Relaxed crystal structures

Na2Ni3O5 (C2/m), relaxed in r2SCAN+U:
{"group": "C2/m", "cell": {"a": 16.383, "b": 2.866, "c": 14.519, "beta": 120.69}, "sites": [["Ni", "2a", 0, 0, 0], ["Ni", "4i", 0.5293, 0, 0.1975], ["Ni", "4i", 0.0625, 0, 0.3959], ["Ni", "4i", 0.5979, 0, 0.5931], ["Ni", "4i", 0.1309, 0, 0.7919], ["Na", "4i", 0.6698, 0, 0.0038], ["Na", "4i", 0.2011, 0, 0.2043], ["Na", "4i", 0.7338, 0, 0.4022], ["O", "2c", 0, 0, 0.5], ["O", "4i", 0.5369, 0, 0.702], ["O", "4i", 0.0515, 0, 0.8848], ["O", "4i", 0.5785, 0, 0.0865], ["O", "4i", 0.1077, 0, 0.2848], ["O", "4i", 0.6446, 0, 0.4863], ["O", "4i", 0.178, 0, 0.6839], ["O", "4i", 0.7112, 0, 0.8769]]}

Na2Ni3O5 (P-1), relaxed in r2SCAN+U:
{"group": "P-1", "cell": {"a": 8.302, "b": 5.757, "c": 14.503, "alpha": 89.93, "beta": 120.27, "gamma": 80.08}, "sites": [["Ni", "2i", 0.0003, 0.25, -0.0008], ["Ni", "2i", 0.0603, 0.9841, 0.1982], ["Ni", "2i", 0.0608, 0.485, 0.1979], ["Ni", "2i", 0.1257, 0.2171, 0.3958], ["Ni", "2i", 0.1247, 0.7192, 0.3954], ["Ni", "2i", 0.1928, 0.9512, 0.5928], ["Ni", "2i", 0.1941, 0.452, 0.5931], ["Ni", "2i", 0.2609, 0.1843, 0.7912], ["Ni", "2i", 0.2609, 0.6865, 0.793], ["Na", "2i", 0.3389, 0.9161, 0.003], ["Na", "2i", 0.3438, 0.4123, 0.0047], ["Na", "2i", 0.4025, 0.1482, 0.203], ["Na", "2i", 0.4061, 0.6498, 0.2049], ["Na", "2i", 0.4707, 0.8822, 0.4035], ["Na", "2i", 0.4669, 0.3837, 0.4008], ["O", "2i", 0.0027, 0.2306, 0.4972], ["O", "2i", 0.0648, 1.0023, 0.6993], ["O", "2i", 0.0683, 0.4642, 0.6962], ["O", "2i", 0.0997, 0.2262, 0.8853], ["O", "2i", 0.1043, 0.7232, 0.8815], ["O", "2i", 0.1561, 0.9618, 0.0865], ["O", "2i", 0.1574, 0.4598, 0.0866], ["O", "2i", 0.2162, 0.1961, 0.2858], ["O", "2i", 0.2203, 0.6944, 0.2845], ["O", "2i", 0.2896, 0.9158, 0.4848], ["O", "2i", 0.285, 0.4397, 0.4856], ["O", "2i", 0.3545, 0.1502, 0.6806], ["O", "2i", 0.3505, 0.6735, 0.6839], ["O", "2i", 0.422, 0.9071, 0.8774], ["O", "2i", 0.4231, 0.3833, 0.8763]]}
